Relaxed structures from a DFT study of an O vacancy in amorphous InGaZnO4 of low density (4.75 g/cm³)

They can include metastable forms and reference structures, such as a clean host or a free molecule. Learned potentials proposed many of the starting structures, and made any amorphous part.

A periodic cell (Ga24In24O95Zn24, charge +2), relaxed in r2SCAN:
167
Lattice="13.7055 0 0 0 13.7055 0 0 0 13.7055" pbc="T T T"
O 2.197 12.704 0.039
In 7.152 1.615 0.053
Zn 12.171 11.266 0.061
O 7.56 8.248 0.217
Zn 1.177 10.89 0.204
O 13.104 0.923 0.329
Ga 7.606 6.419 0.383
Ga 3.141 8.351 0.464
O 4.893 7.99 0.655
O 10.391 11.273 0.745
In 4.036 11.519 0.831
O 6.274 5.26 0.946
Ga 10.345 7.403 0.911
O 8.58 0.393 0.968
In 10.22 4.303 1.018
O 11.762 6.198 0.979
O 5.948 10.704 0.951
Zn 3.777 1.989 1.07
O 5.61 2.344 1.181
In 0.033 6.807 1.177
O 2.564 9.995 1.226
O 9.129 6.04 1.281
O 13.539 11.887 1.417
In 0.983 0.08 1.454
O 2.095 7.274 1.543
Ga 6.42 8.999 1.539
Zn 12.139 1.824 1.636
O 8.603 2.984 1.729
Zn 4.992 6.467 1.909
Zn 6.69 3.736 2.112
O 2.311 1.576 2.154
O 11.638 3.525 2.239
O 10.492 8.469 2.344
O 13.403 8.543 2.356
Ga 9.129 1.374 2.521
In 9.786 10.42 2.464
O 7.81 9.814 2.615
O 10.83 0.745 2.737
O 0.54 5.444 2.751
O 3.99 12.292 2.754
O 3.808 5.377 2.945
Zn 1.556 8.942 2.865
O 5.983 7.806 2.998
Ga 2.199 6.156 3.159
O 13.326 1.685 3.359
Ga 11.975 8.515 3.493
In 13.388 11.513 3.468
O 1.223 13.186 3.519
In 13.113 3.937 3.659
O 11.636 10.361 3.785
O 6.418 3.999 3.945
Ga 2.577 11.949 3.882
O 1.462 10.503 4.022
In 1.67 1.519 4.136
Ga 11.965 0.741 4.225
O 8.418 1.21 4.246
O 9.114 11.522 4.195
Zn 5.127 12.844 4.245
O 2.033 7.613 4.283
Ga 7.559 10.403 4.303
Zn 4.858 4.903 4.5
O 1.109 3.446 4.774
Ga 5.836 8.008 4.806
O 12.346 12.75 4.76
O 5.655 0.898 4.864
O 6.578 11.822 4.997
O 11.882 7.811 5.119
Zn 10.843 11.59 5.147
In 7.054 2.59 5.221
O 11.801 4.387 5.245
O 3.382 12.588 5.382
In 8.152 13.178 5.363
O 7.226 9.077 5.504
O 4.587 9.224 5.457
O 5.474 6.447 5.704
O 11.597 1.456 5.85
O 3.526 4.667 5.934
In 2.679 8.68 5.906
O 2.752 1.789 6.018
In 11.844 6.192 6.208
Ga 4.54 1.287 6.254
Ga 2.123 3.584 6.286
In 10.607 3.143 6.456
O 8.514 3.28 6.628
O 9.934 12.583 6.555
Zn 5.993 10.147 6.663
O 5.583 2.753 6.798
Ga 4.254 5.989 6.994
Ga 3.116 11.843 7.044
O 2.04 10.241 7.064
Zn 11.184 0.225 7.295
O 2.84 7.139 7.385
O 7.443 13.663 7.376
O 4.764 11.28 7.582
O 4.498 0.158 7.692
O 10.593 5.123 7.695
O 1.306 4.159 7.819
O 13.006 6.424 7.957
Zn 8.841 12.061 8.027
Zn 8.121 1.621 8.125
O 10.112 1.755 8.124
O 7.255 10.968 8.093
Ga 5.974 12.576 8.114
Zn 8.878 4.227 8.388
In 1.306 6.176 8.421
O 1.972 12.566 8.357
Ga 5.389 3.385 8.504
O 4.887 5.191 8.553
In 2.825 0.796 8.81
O 0.851 1.371 8.928
Zn 0.218 3.094 9.053
Ga 11.778 5.58 9.112
In 1.57 10.488 9.093
O 11.809 13.39 9.081
O 7.127 3.157 9.179
O 4.063 2.476 9.405
Zn 0.116 13.364 9.527
Zn 10.478 1.016 9.885
O 12.582 4.124 9.891
Zn 7.827 10.315 9.892
O 9.271 11.746 9.852
O 13.477 11.354 9.975
O 5.981 12.775 9.953
O 0.76 8.76 10.142
O 3.36 10.617 10.068
O 9.534 3.859 10.153
In 11.276 11.709 10.249
O 2.155 6.082 10.282
O 8.463 1.063 10.388
O 8.685 8.568 10.419
In 4.181 5.761 10.475
O 11.295 6.698 10.477
Zn 4.252 12.205 10.727
O 3.269 0.177 10.828
Ga 8.124 2.906 10.803
O 11.475 9.68 10.785
O 5.169 7.497 10.885
Ga 10.345 8.245 11.03
Ga 7.164 13.601 11.042
Zn 11.186 3.426 11.136
Ga 13.303 9.793 11.093
O 6.464 9.889 11.309
In 4.308 9.365 11.353
O 0.45 0.081 11.536
O 11.366 1.549 11.485
In 4.36 2.098 11.456
Zn 1.396 7.415 11.503
O 4.764 4.166 11.653
In 7.119 7.923 11.674
O 6.043 0.987 12.075
Ga 2.126 0.219 12.291
Ga 12.561 0.483 12.332
O 7.512 6.013 12.279
O 11.41 12.626 12.316
O 2.727 8.487 12.416
O 7.79 12.469 12.369
O 7.706 3.198 12.533
In 11.902 6.098 12.452
O 4.477 11.348 12.493
Zn 6.271 4.567 12.708
O 11.045 4.274 12.826
O 0.116 6.746 12.777
O 10.516 7.751 12.819
O 13.481 10.21 12.85
Zn 6.468 11.102 12.844
O 2.988 1.719 12.998
In 9.534 12.769 13.375

A periodic cell (Ga24In24O95Zn24, charge +2), relaxed in HSE06:
167
Lattice="13.7055 0 0 0 13.7055 0 0 0 13.7055" pbc="T T T"
In 7.113 1.596 0.032
O 2.194 12.728 0.03
Zn 12.156 11.303 0.062
O 7.537 8.243 0.207
Zn 1.165 10.921 0.202
O 13.101 0.94 0.339
Ga 7.608 6.422 0.38
Ga 3.135 8.353 0.471
O 4.878 8.006 0.709
O 10.376 11.311 0.766
In 4.04 11.498 0.829
O 8.572 0.431 0.947
Ga 10.353 7.422 0.906
Zn 3.761 2.023 1.046
In 10.244 4.332 1.035
O 6.283 5.266 0.953
O 11.77 6.227 0.978
O 5.947 10.701 0.961
O 5.608 2.348 1.169
In 0.039 6.8 1.194
O 2.555 10.005 1.193
O 9.141 6.059 1.26
In 0.99 0.097 1.433
O 13.53 11.92 1.412
Ga 6.423 8.996 1.548
O 2.086 7.298 1.565
Zn 12.157 1.854 1.661
O 8.64 3.019 1.751
Zn 5.009 6.472 1.931
O 2.288 1.608 2.127
Zn 6.719 3.732 2.106
O 11.681 3.577 2.227
O 10.494 8.491 2.332
O 13.391 8.508 2.386
Ga 9.12 1.395 2.517
In 9.785 10.428 2.466
O 7.818 9.823 2.61
O 10.824 0.794 2.744
O 3.974 12.306 2.728
O 0.548 5.46 2.77
Zn 1.531 8.95 2.889
O 3.805 5.407 2.972
O 6.019 7.8 3.021
Ga 2.2 6.185 3.175
O 13.307 1.729 3.397
Ga 11.958 8.523 3.507
In 13.37 11.553 3.452
O 1.217 13.234 3.497
In 13.109 3.972 3.682
O 11.647 10.371 3.776
O 6.414 3.963 3.941
Ga 2.557 11.986 3.854
O 1.43 10.556 3.967
In 1.657 1.563 4.099
Ga 11.95 0.767 4.236
O 8.399 1.19 4.236
O 9.125 11.506 4.199
Zn 5.125 12.831 4.233
O 2.036 7.634 4.31
Ga 7.571 10.392 4.303
Zn 4.869 4.888 4.502
O 12.33 12.77 4.741
O 1.113 3.477 4.768
Ga 5.889 7.97 4.83
O 5.648 0.889 4.859
O 6.596 11.82 4.963
O 11.804 7.809 5.125
In 7.049 2.572 5.219
Zn 10.85 11.584 5.153
O 11.797 4.407 5.265
O 3.38 12.553 5.364
In 8.153 13.163 5.352
O 4.629 9.146 5.521
O 7.261 9.067 5.504
O 5.522 6.409 5.726
O 11.569 1.47 5.858
O 3.551 4.647 5.949
In 2.721 8.635 5.948
O 2.757 1.794 5.956
Ga 4.531 1.279 6.239
In 11.819 6.208 6.224
Ga 2.136 3.576 6.27
In 10.595 3.157 6.454
O 8.515 3.278 6.616
O 9.922 12.579 6.551
Zn 6.014 10.101 6.697
O 5.59 2.726 6.802
Ga 4.292 5.956 7.004
Ga 3.119 11.812 7.023
O 2.057 10.201 7.07
Zn 11.153 0.234 7.301
O 2.862 7.088 7.391
O 7.44 13.642 7.364
O 4.776 11.284 7.55
O 4.486 0.158 7.679
O 10.593 5.134 7.707
O 1.322 4.134 7.809
O 13.025 6.403 7.946
Zn 8.833 12.032 8.02
Zn 8.116 1.608 8.116
O 10.1 1.769 8.127
O 7.249 10.943 8.101
Ga 5.969 12.571 8.105
O 1.993 12.534 8.34
Zn 8.873 4.23 8.395
In 1.321 6.134 8.404
Ga 5.392 3.356 8.505
O 4.897 5.161 8.569
In 2.834 0.751 8.823
O 0.875 1.349 8.933
Zn 0.237 3.077 9.051
Ga 11.796 5.576 9.114
In 1.58 10.49 9.093
O 11.784 13.392 9.094
O 7.13 3.14 9.173
O 4.074 2.442 9.407
Zn 0.089 13.375 9.541
O 9.283 11.708 9.837
Zn 10.469 1.036 9.894
O 12.588 4.112 9.877
Zn 7.838 10.282 9.889
O 5.974 12.767 9.942
O 13.474 11.365 9.958
O 3.368 10.592 10.066
O 9.526 3.84 10.16
O 0.769 8.791 10.167
O 2.162 6.081 10.262
In 11.269 11.714 10.253
O 8.448 1.047 10.399
O 8.693 8.533 10.418
In 4.179 5.757 10.472
O 11.321 6.696 10.481
Zn 4.252 12.185 10.74
O 3.259 0.155 10.833
Ga 8.117 2.889 10.799
O 11.478 9.688 10.774
O 5.178 7.484 10.861
Ga 10.361 8.242 11.021
Ga 7.145 13.591 11.041
Ga 13.301 9.822 11.09
Zn 11.189 3.452 11.155
In 4.314 9.343 11.341
O 6.467 9.86 11.312
In 4.352 2.102 11.448
O 0.429 0.099 11.55
O 11.37 1.572 11.485
Zn 1.399 7.41 11.5
O 4.747 4.168 11.653
In 7.121 7.902 11.657
O 6.012 0.967 12.067
Ga 2.112 0.233 12.281
Ga 12.544 0.507 12.347
O 7.5 6.009 12.283
O 11.377 12.655 12.319
O 2.775 8.429 12.412
O 7.779 12.472 12.374
O 7.661 3.17 12.517
In 11.916 6.122 12.465
O 4.474 11.314 12.499
Zn 6.258 4.565 12.716
O 11.051 4.312 12.839
O 0.128 6.738 12.798
O 10.533 7.769 12.814
O 13.466 10.252 12.84
Zn 6.468 11.076 12.846
O 2.975 1.739 12.969
In 9.508 12.777 13.384

A periodic cell (Ga24In24O95Zn24, charge +2), relaxed in r2SCAN:
167
Lattice="13.7055 0 0 0 13.7055 0 0 0 13.7055" pbc="T T T"
O 2.201 12.638 0.018
Zn 12.141 11.412 0.072
O 7.445 8.177 0.152
Zn 1.099 10.831 0.282
O 13.146 0.928 0.417
Ga 7.601 6.364 0.374
Ga 3.116 8.315 0.498
O 4.845 7.924 0.768
O 10.377 11.495 0.766
O 5.689 2.538 0.862
O 11.731 6.198 0.908
Ga 10.335 7.463 0.892
In 3.971 11.463 0.854
O 8.589 0.467 1.042
Zn 3.853 2 1.006
O 6.287 5.283 1.038
O 5.83 10.586 1.105
In 10.294 4.376 1.156
In 0.019 6.817 1.162
O 9.131 6.1 1.306
O 2.502 9.944 1.267
In 1.083 0.075 1.413
O 13.538 11.944 1.443
O 2.075 7.219 1.534
Ga 6.395 8.901 1.606
Zn 12.156 1.677 1.818
O 8.762 3.101 1.971
O 11.917 3.543 1.985
Zn 4.962 6.431 2.011
O 2.38 1.604 2.123
Zn 6.847 3.675 2.135
O 10.532 8.585 2.267
O 13.399 8.576 2.292
In 9.765 10.537 2.414
Ga 9.111 1.386 2.604
O 7.852 9.739 2.592
O 3.899 12.32 2.74
O 0.514 5.528 2.772
Zn 1.498 9.005 2.913
O 10.819 0.845 2.977
O 3.77 5.356 3.022
O 6.086 7.683 3.051
Ga 2.183 6.195 3.176
Ga 11.991 8.674 3.448
In 13.3 11.716 3.513
O 1.193 13.29 3.517
O 13.252 1.779 3.633
In 13.175 3.976 3.616
O 11.59 10.511 3.743
O 6.332 3.807 3.929
Ga 2.495 11.995 3.889
O 1.33 10.605 4.002
In 1.683 1.594 4.102
O 9.055 11.537 4.203
Zn 5.096 12.686 4.229
O 8.38 1.196 4.312
O 2.031 7.667 4.288
Ga 7.597 10.297 4.297
Ga 11.869 0.899 4.545
Zn 4.856 4.812 4.525
O 1.236 3.562 4.72
O 5.747 0.685 4.945
Ga 5.956 7.875 4.86
O 12.299 12.878 4.923
O 11.777 4.647 5.001
O 6.512 11.637 4.994
O 11.971 8.015 5.098
Zn 10.759 11.737 5.171
In 7.08 2.566 5.325
In 7.954 13.148 5.349
O 3.368 12.534 5.388
O 7.327 8.976 5.515
O 4.673 9.067 5.492
O 5.602 6.309 5.744
O 2.778 1.742 5.971
O 3.621 4.601 6.024
In 2.753 8.604 5.965
O 11.329 1.682 6.122
In 12.047 6.373 6.149
Ga 4.536 1.115 6.254
Ga 2.188 3.547 6.282
In 10.513 3.582 6.252
O 9.794 12.699 6.581
O 8.53 3.373 6.672
Zn 6.023 10.046 6.653
O 5.549 2.608 6.803
Ga 3.083 11.763 7.034
Ga 4.382 5.92 7.054
O 2.017 10.155 7.066
O 2.969 7.075 7.423
O 7.259 13.436 7.391
O 10.834 5.262 7.54
Zn 10.741 0.472 7.573
O 4.705 11.127 7.571
O 4.44 0.044 7.74
O 1.317 4.121 7.788
O 13.164 6.551 7.949
Zn 8.756 11.969 8.003
O 7.203 10.818 8.126
Ga 5.877 12.38 8.187
O 1.936 12.499 8.31
Zn 7.549 1.232 8.442
In 1.415 6.119 8.423
Ga 5.317 3.255 8.514
O 4.922 5.086 8.627
O 9.473 1.541 8.691
Zn 8.682 3.499 8.67
In 2.748 0.701 8.82
O 0.785 1.337 8.916
Zn 0.227 3.085 9.025
Ga 11.851 5.692 9.032
In 1.525 10.505 9.097
O 11.633 13.549 9.239
O 6.91 2.786 9.295
O 3.917 2.428 9.403
Zn 13.64 13.439 9.588
O 12.659 4.237 9.853
Zn 7.776 10.296 9.945
O 9.158 11.779 9.869
O 13.417 11.428 9.955
O 6.022 12.708 10.014
O 3.343 10.551 10.062
O 9.586 4.156 10.201
O 0.719 8.829 10.215
O 2.197 6.081 10.309
In 11.184 11.785 10.263
Zn 10.164 0.964 10.393
O 11.319 6.771 10.43
O 8.671 8.563 10.405
In 4.194 5.614 10.553
O 3.276 0.06 10.811
O 11.43 9.761 10.77
Zn 4.267 12.095 10.803
Zn 11.304 3.476 11.005
O 5.176 7.341 11.016
Ga 10.343 8.309 10.996
Ga 13.255 9.899 11.112
In 4.248 9.241 11.324
O 6.365 9.784 11.274
Ga 7.174 13.294 11.305
In 4.427 1.951 11.392
Zn 1.355 7.417 11.487
O 0.456 0.125 11.567
O 11.483 1.726 11.61
In 7.124 7.877 11.635
O 8.739 0.581 11.718
O 4.713 4.029 11.754
Ga 8.807 4.509 11.8
O 6.012 0.812 12.145
O 7.841 6.022 12.232
Ga 2.146 0.165 12.276
O 11.438 12.71 12.293
Ga 12.595 0.542 12.406
In 11.857 6.17 12.406
O 2.704 8.415 12.449
O 4.426 11.187 12.538
O 7.703 12.034 12.544
O 10.54 4.499 12.683
O 7.734 3.487 12.838
O 0.09 6.683 12.758
O 10.503 7.812 12.794
O 13.4 10.261 12.879
O 3.043 1.637 12.97
Zn 6.372 10.791 12.981
Zn 5.866 4.146 13.215
In 9.453 12.878 13.258
In 7.379 1.602 13.5

A periodic cell (Ga24In24O95Zn24, charge +2), relaxed in HSE06:
167
Lattice="13.7055 0 0 0 13.7055 0 0 0 13.7055" pbc="T T T"
O 2.195 12.666 0.023
O 7.42 8.177 0.148
Zn 12.12 11.428 0.072
Zn 1.087 10.872 0.277
O 13.132 0.942 0.423
Ga 7.606 6.376 0.384
Ga 3.109 8.318 0.499
O 4.83 7.944 0.806
O 10.35 11.509 0.769
O 5.684 2.546 0.856
O 11.735 6.214 0.909
Ga 10.347 7.475 0.892
In 3.968 11.447 0.858
O 8.583 0.495 1.026
Zn 3.834 2.022 0.987
O 6.294 5.292 1.037
O 5.822 10.588 1.115
In 10.295 4.395 1.168
In 0.022 6.805 1.173
O 2.487 9.951 1.236
O 9.141 6.115 1.302
In 1.07 0.092 1.406
O 13.521 11.971 1.441
O 2.064 7.241 1.547
Ga 6.392 8.907 1.617
Zn 12.159 1.722 1.825
O 8.771 3.117 1.976
O 11.914 3.585 2.005
Zn 4.977 6.441 2.021
O 2.361 1.618 2.108
Zn 6.848 3.682 2.135
O 13.384 8.537 2.323
O 10.531 8.604 2.259
In 9.76 10.544 2.414
Ga 9.102 1.397 2.601
O 7.854 9.75 2.59
O 3.887 12.318 2.728
O 0.532 5.522 2.77
Zn 1.477 9.009 2.921
O 10.814 0.887 2.976
O 3.772 5.385 3.039
O 6.102 7.69 3.067
Ga 2.186 6.216 3.181
Ga 11.972 8.681 3.462
In 13.289 11.74 3.5
O 1.187 13.317 3.503
O 13.243 1.809 3.641
In 13.171 4.003 3.632
O 11.597 10.521 3.732
O 6.336 3.791 3.933
Ga 2.48 12.017 3.873
O 1.307 10.637 3.963
In 1.672 1.619 4.077
O 9.066 11.524 4.205
Zn 5.091 12.684 4.224
O 8.355 1.176 4.299
O 2.034 7.681 4.303
Ga 7.604 10.293 4.296
Ga 11.864 0.919 4.54
Zn 4.864 4.808 4.525
O 1.227 3.569 4.718
O 5.732 0.687 4.937
Ga 5.985 7.856 4.878
O 12.287 12.894 4.899
O 11.787 4.668 5.024
O 6.527 11.644 4.967
O 11.904 8.018 5.109
Zn 10.767 11.729 5.178
In 7.079 2.556 5.321
In 7.959 13.135 5.344
O 3.36 12.502 5.377
O 4.694 9.018 5.538
O 7.343 8.976 5.516
O 5.628 6.291 5.759
O 2.783 1.75 5.92
O 3.634 4.588 6.025
In 2.775 8.576 5.984
O 11.324 1.701 6.116
Ga 4.529 1.119 6.242
In 10.516 3.597 6.249
In 12.021 6.395 6.168
Ga 2.196 3.543 6.265
O 9.789 12.694 6.579
O 8.543 3.363 6.655
Zn 6.033 10.021 6.677
O 5.555 2.598 6.798
Ga 3.085 11.738 7.022
Ga 4.4 5.897 7.056
O 2.034 10.123 7.075
O 2.974 7.039 7.415
O 7.259 13.424 7.38
O 10.835 5.269 7.547
Zn 10.742 0.475 7.568
O 4.715 11.139 7.557
O 4.434 0.052 7.728
O 1.334 4.108 7.776
O 13.177 6.529 7.941
Zn 8.759 11.943 8
O 7.199 10.809 8.136
Ga 5.878 12.385 8.185
O 1.959 12.47 8.309
Zn 7.577 1.227 8.418
In 1.425 6.093 8.41
Ga 5.321 3.236 8.512
O 4.92 5.065 8.632
O 9.486 1.546 8.691
Zn 8.679 3.508 8.678
In 2.762 0.665 8.837
O 0.815 1.317 8.923
Zn 0.252 3.071 9.014
Ga 11.865 5.683 9.035
In 1.54 10.492 9.102
O 11.629 13.53 9.241
O 6.919 2.777 9.27
O 3.933 2.399 9.408
Zn 13.63 13.441 9.595
O 12.662 4.216 9.835
Zn 7.787 10.268 9.943
O 9.19 11.729 9.852
O 13.427 11.42 9.95
O 6.015 12.708 10.014
O 3.354 10.523 10.064
O 9.584 4.16 10.217
O 0.733 8.84 10.236
O 2.205 6.071 10.288
In 11.195 11.773 10.265
Zn 10.157 0.95 10.397
O 11.339 6.761 10.438
O 8.679 8.532 10.41
In 4.197 5.615 10.547
O 3.269 0.045 10.825
O 11.442 9.753 10.761
Zn 4.259 12.077 10.815
Zn 11.308 3.482 11.007
O 5.193 7.332 10.988
Ga 10.357 8.3 10.99
Ga 13.261 9.906 11.114
In 4.262 9.222 11.319
O 6.372 9.761 11.287
Ga 7.141 13.302 11.32
In 4.41 1.967 11.396
Zn 1.362 7.397 11.489
O 0.438 0.136 11.579
O 11.475 1.729 11.603
In 7.128 7.859 11.628
O 8.722 0.56 11.707
O 4.703 4.041 11.754
Ga 8.818 4.513 11.816
O 6 0.841 12.141
O 7.841 6.019 12.247
Ga 2.131 0.178 12.274
O 11.413 12.723 12.294
Ga 12.578 0.552 12.415
In 11.861 6.181 12.42
O 2.75 8.357 12.44
O 4.416 11.163 12.549
O 7.673 12.054 12.562
O 10.549 4.513 12.698
O 7.737 3.479 12.83
O 0.091 6.669 12.774
O 10.513 7.816 12.793
O 3.024 1.659 12.95
O 13.389 10.286 12.875
Zn 6.368 10.776 12.989
Zn 5.878 4.155 13.206
In 9.426 12.88 13.258
In 7.36 1.611 13.499

A periodic cell (Ga24In24O95Zn24, charge +2), relaxed in r2SCAN:
167
Lattice="13.7055 0 0 0 13.7055 0 0 0 13.7055" pbc="T T T"
O 2.211 12.634 0.016
Zn 12.129 11.378 0.076
O 7.437 8.239 0.164
Zn 1.096 10.83 0.272
O 13.156 0.932 0.43
Ga 7.57 6.441 0.431
Ga 3.095 8.31 0.506
O 5.699 2.551 0.795
O 4.833 7.956 0.77
In 3.962 11.459 0.832
O 10.357 11.506 0.752
O 8.666 0.512 0.894
Ga 10.313 7.499 0.92
Zn 3.864 2.007 0.989
O 6.251 5.323 0.999
O 11.715 6.25 0.973
O 5.843 10.638 1.062
In 0.011 6.824 1.218
In 10.306 4.435 1.304
O 2.492 9.944 1.262
In 1.1 0.076 1.409
O 9.104 6.139 1.351
O 13.537 11.939 1.423
O 2.065 7.22 1.561
Ga 6.372 8.957 1.6
Zn 12.18 1.712 1.826
O 8.75 3.108 1.954
O 11.946 3.575 2.033
Zn 4.934 6.46 2.024
O 2.391 1.617 2.111
Zn 6.836 3.703 2.052
O 10.523 8.601 2.304
O 13.394 8.583 2.339
In 9.781 10.547 2.418
Ga 9.111 1.358 2.507
O 7.847 9.771 2.577
O 3.896 12.289 2.725
O 0.464 5.546 2.843
Zn 1.508 9.006 2.926
O 10.813 0.881 2.975
O 3.74 5.37 3.015
O 6.057 7.731 3.05
Ga 2.15 6.186 3.212
Ga 11.985 8.634 3.497
In 13.328 11.698 3.49
O 1.207 13.292 3.5
O 13.259 1.78 3.63
In 13.116 3.99 3.721
O 6.278 3.89 3.821
O 11.639 10.475 3.78
Ga 2.51 12 3.894
O 8.129 0.954 4.01
O 1.35 10.604 4.014
In 1.675 1.613 4.089
Zn 5.115 12.697 4.186
O 2.03 7.671 4.306
Ga 7.588 10.267 4.294
O 9.129 11.418 4.269
Ga 11.886 0.887 4.53
Zn 4.803 4.817 4.53
O 5.414 0.817 4.727
O 1.222 3.588 4.715
Ga 5.901 7.895 4.865
O 6.547 11.676 4.933
O 12.323 12.864 4.889
In 6.878 2.394 5.007
O 11.654 4.5 5.12
O 11.885 7.892 5.107
Zn 10.856 11.649 5.22
In 8.122 13.053 5.297
O 3.367 12.541 5.395
O 7.291 8.971 5.524
O 4.647 9.106 5.511
O 5.518 6.33 5.732
O 2.634 1.734 6.039
O 3.569 4.583 6.029
In 2.739 8.601 5.984
O 11.389 1.629 6.129
Ga 4.41 1.143 6.206
In 11.9 6.261 6.194
O 8.42 2.835 6.344
Ga 2.114 3.558 6.311
In 10.374 3.417 6.461
O 9.901 12.673 6.597
O 5.498 2.602 6.702
Zn 6.019 10.078 6.661
Ga 3.096 11.77 7.041
Ga 4.322 5.907 7.055
O 2.028 10.165 7.079
O 7.321 13.497 7.243
O 2.904 7.057 7.438
Zn 10.893 0.431 7.562
O 10.705 5.17 7.623
O 4.743 11.197 7.569
O 4.441 0.086 7.702
Zn 7.823 1.564 7.742
O 1.249 4.14 7.809
O 13.04 6.489 7.981
Zn 8.784 12.013 7.998
O 7.24 10.876 8.077
Ga 5.92 12.501 8.107
O 1.939 12.503 8.323
Ga 5.308 3.22 8.421
In 1.315 6.143 8.445
O 9.682 1.767 8.613
O 4.941 5.064 8.594
In 2.744 0.715 8.801
O 0.777 1.337 8.957
Zn 0.211 3.083 9.07
Ga 11.75 5.62 9.097
In 1.535 10.49 9.102
O 6.879 2.602 9.159
O 11.666 13.52 9.246
O 3.905 2.448 9.361
Zn 8.565 3.252 9.461
Zn 13.694 13.403 9.611
O 12.666 4.237 9.936
Zn 7.752 10.322 9.906
O 9.186 11.775 9.854
O 6.048 12.691 9.95
O 3.358 10.528 10.039
O 13.427 11.397 9.958
O 0.725 8.796 10.209
Zn 10.27 0.948 10.311
O 2.184 6.075 10.299
In 11.204 11.744 10.255
O 9.721 4.282 10.398
O 8.663 8.586 10.409
In 4.191 5.619 10.502
O 11.298 6.758 10.486
Zn 4.307 12.083 10.73
O 3.304 0.053 10.781
O 11.441 9.73 10.769
O 5.178 7.337 11.024
Ga 10.324 8.303 11.012
Ga 13.265 9.861 11.115
Zn 11.411 3.475 11.187
Ga 7.22 13.359 11.171
In 4.436 1.962 11.342
In 4.246 9.244 11.338
O 6.359 9.806 11.254
Zn 1.364 7.392 11.504
O 0.489 0.073 11.585
O 8.798 0.607 11.566
O 11.535 1.686 11.615
In 7.118 7.911 11.645
O 4.721 4.039 11.704
O 6.055 0.854 12.045
Ga 8.919 4.624 12.002
Ga 2.194 0.141 12.262
O 7.883 6.094 12.303
O 11.465 12.677 12.275
Ga 12.633 0.501 12.425
In 11.874 6.215 12.464
O 2.697 8.414 12.454
O 4.412 11.204 12.505
O 7.696 12.11 12.464
O 7.719 3.502 12.749
O 10.62 4.503 12.843
O 0.108 6.689 12.809
O 10.495 7.838 12.825
O 3.079 1.624 12.945
O 13.396 10.232 12.881
Zn 6.37 10.873 12.934
Zn 5.869 4.189 13.162
In 9.474 12.878 13.161
In 7.378 1.619 13.432
